Relaxed crystal structures

LiBiSiO4 (Pnma), relaxed in HSE06:
{"group": "Pnma", "cell": {"a": 10.554, "b": 6.86, "c": 4.862}, "sites": [["Li", "4a", 0, 0, 0], ["Bi", "4c", 0.2206, 0.25, 0.4423], ["Si", "4c", 0.4195, 0.25, 0.8847], ["O", "4c", 0.0606, 0.25, 0.7516], ["O", "4c", 0.4232, 0.25, 0.214], ["O", "8d", 0.1589, 0.5664, 0.2435]]}

Bi2Ge3O9 (P63/m), relaxed in HSE06:
{"group": "P6_3/m", "cell": {"a": 7.053, "c": 10.016}, "sites": [["Bi", "4f", "1/3", "2/3", 0.0181], ["Ge", "6h", 0.2888, 0.0721, 0.25], ["O", "6h", 0.0641, 0.8019, 0.25], ["O", "12i", 0.0807, 0.6534, 0.6052]]}

Bi2O3 (P21/c), relaxed in HSEsol:
{"group": "P2_1/c", "cell": {"a": 5.796, "b": 8.153, "c": 7.434, "beta": 112.9}, "sites": [["Bi", "4e", 0.0228, 0.1819, 0.3618], ["Bi", "4e", 0.4577, 0.5418, 0.723], ["O", "4e", 0.2323, 0.5276, 0.9918], ["O", "4e", 0.2651, 0.5471, 0.3726], ["O", "4e", 0.2769, 0.1952, 0.2089]]}

LuBiO3 (R3c), relaxed in HSE06:
{"group": "R3c", "cell": {"a": 5.998, "c": 15.16}, "sites": [["Lu", "6a", 0, 0, 0], ["Bi", "6a", 0, 0, 0.2058], ["O", "18b", 0.0376, 0.4376, 0.2762]]}

BaBiO(BO3) (Pnma), relaxed in HSE06:
{"group": "Pnma", "cell": {"a": 8.75, "b": 5.141, "c": 9.752}, "sites": [["Ba", "4c", 0.0083, 0.25, 0.1826], ["Bi", "4c", 0.1948, 0.25, 0.5605], ["B", "4c", 0.3006, 0.25, 0.9454], ["O", "4c", 0.3095, 0.25, 0.087], ["O", "4c", 0.4217, 0.25, 0.5811], ["O", "8d", 0.2035, 0.5145, 0.3796]]}

BiAsO4 (P21/c), relaxed in HSE06:
{"group": "P2_1/c", "cell": {"a": 6.741, "b": 7.332, "c": 8.245, "beta": 126.33}, "sites": [["Bi", "4e", 0.1964, 0.123, 0.2849], ["As", "4e", 0.3141, 0.6674, 0.2041], ["O", "4e", 0.142, 0.6401, 0.6138], ["O", "4e", 0.1576, 0.5149, 0.2377], ["O", "4e", 0.3577, 0.5981, 0.0286], ["O", "4e", 0.3906, 0.2088, 0.1071]]}

BiMg2O2(AsO4) (Cmcm), relaxed in HSE06:
{"group": "Cmcm", "cell": {"a": 7.901, "b": 12.35, "c": 5.393}, "sites": [["Bi", "4c", 0, 0.0911, 0.25], ["Mg", "8g", 0.1955, 0.4071, 0.25], ["As", "4c", 0, 0.6986, 0.25], ["O", "8e", 0.1688, 0, 0], ["O", "8f", 0, 0.3814, 0.0047], ["O", "8g", 0.1745, 0.7733, 0.25]]}

LiBiSi2O6 (C2/c), relaxed in HSE06:
{"group": "C2/c", "cell": {"a": 10.084, "b": 9.253, "c": 5.253, "beta": 106.01}, "sites": [["Li", "4e", 0, 0.0936, 0.25], ["Bi", "4e", 0, 0.724, 0.25], ["Si", "8f", 0.2205, 0.4079, 0.2689], ["O", "8f", 0.1122, 0.0999, 0.6448], ["O", "8f", 0.1412, 0.2588, 0.1771], ["O", "8f", 0.1696, 0.4797, 0.5134]]}
